Relaxed surfaces of Ga2CaO4 (P212121)

Miller indices refer to the conventional cell with roughly a = 9.1 Å, b = 6.7 Å, c = 5.3 Å. A slab's termination, or an adsorbate's site, needn't be the most stable one. Unless it was free, the lattice is the bulk crystal's, which may come from another functional.

A (100) slab (8 Ca, 16 Ga and 32 O atoms), relaxed in PBEsol:
56
Lattice="5.3358 0 0 0 6.6327 0 0 0 32.244" pbc="T T F"
O 2.161 3.37 7.729
Ca 3.635 1.689 7.828
O 2.522 6.46 7.789
Ga 3.076 4.825 8.273
O 0.342 1.443 8.53
O 4.793 4.424 8.658
Ga 0.825 3.192 9.009
Ga 1.543 0.253 9.398
O 2.154 5.045 10.046
O 2.934 1.505 10.066
O 0.363 2.984 10.835
O 0.404 0.116 10.905
Ca 4.418 4.855 10.973
Ga 4.493 1.517 11.05
Ga 1.818 5.033 12.005
Ca 1.722 1.663 12.308
O 2.962 3.571 12.339
O 3.056 6.384 12.326
O 4.739 1.61 12.963
O 0.323 5.079 13.09
Ga 4.318 6.431 13.727
Ga 3.85 3.118 13.962
O 2.517 1.817 14.605
O 3.412 4.941 14.724
O 5.122 3.049 15.344
O 5.196 0.204 15.354
Ca 1.118 4.93 15.374
Ga 1.007 1.659 15.626
Ga 3.675 4.973 16.618
Ca 3.786 1.702 16.87
O 2.454 3.584 16.9
O 2.528 6.429 16.89
O 0.744 1.692 17.52
O 5.185 4.816 17.639
Ga 1.183 3.515 18.282
Ga 1.65 0.202 18.517
O 2.991 1.553 19.154
O 2.071 5.022 19.281
O 0.388 0.249 19.918
O 0.294 3.062 19.905
Ca 4.39 4.97 19.936
Ga 4.486 1.6 20.239
Ga 1.825 5.115 21.194
Ca 1.75 1.778 21.271
O 3.072 6.517 21.339
O 3.031 3.648 21.409
O 4.822 1.588 22.198
O 0.266 5.128 22.178
Ga 4.211 6.38 22.846
Ga 3.493 3.441 23.235
O 2.125 2.209 23.586
O 3.01 5.189 23.714
Ga 0.409 1.808 23.971
Ca 0.967 4.944 24.416
O 5.19 0.172 24.455
O 4.829 3.263 24.515

A (010) slab (8 Ca, 16 Ga and 32 O atoms), relaxed in PBEsol with the first 20 atoms held:
56
Lattice="5.3358 0 0 0 9.1084 0 0 0 28.331" pbc="T T F"
Ga 4.23 0.12 12.312
O 2.96 1.5 12.254
O 2.43 6.066 12.288
Ga 1.562 4.435 12.703
O 5.098 7.597 12.727
O 0.292 3.054 12.761
O 2.899 3.795 14.014
O 4.682 0.879 14.128
Ca 1.639 1.542 14.143
Ga 4.413 2.774 14.154
O 0.653 5.433 14.203
Ca 3.697 6.096 14.188
Ga 0.923 7.328 14.177
O 2.437 8.349 14.317
O 0.238 3.042 15.604
O 5.043 7.608 15.57
Ga 3.774 8.989 15.628
O 2.906 1.512 16.043
Ga 1.106 4.674 16.019
O 2.375 6.055 16.077
O 0.614 5.424 7.556
O 2.606 8.335 7.568
Ca 1.272 1.127 7.917
Ga 1.367 7.014 7.91
O 0.145 8.387 8.595
Ga 3.718 8.772 9.027
O 0.566 2.799 9.135
Ga 0.949 4.617 9.244
O 2.96 1.355 9.361
O 2.148 6.135 9.461
O 5.029 5.248 10.582
O 3.482 8.051 10.735
Ga 1.741 1.903 10.793
Ca 4.344 2.905 10.81
Ga 3.465 6.121 10.773
O 2.173 3.768 10.931
Ca 0.974 7.627 10.89
O 0.303 0.759 11.11
O 5.033 5.314 17.221
Ca 4.362 3.073 17.441
O 3.162 8.322 17.4
Ga 3.595 6.457 17.538
Ca 0.992 7.459 17.521
Ga 1.871 1.567 17.558
O 1.854 3.496 17.596
O 0.307 0.694 17.749
O 3.188 1.581 18.87
O 2.376 5.91 18.97
Ga 4.387 0.063 19.087
O 4.77 7.353 19.196
Ga 1.618 4.218 19.304
O 5.191 3.832 19.736
Ga 3.969 2.459 20.421
Ca 4.064 5.681 20.414
O 4.722 0.87 20.775
O 2.73 3.781 20.763
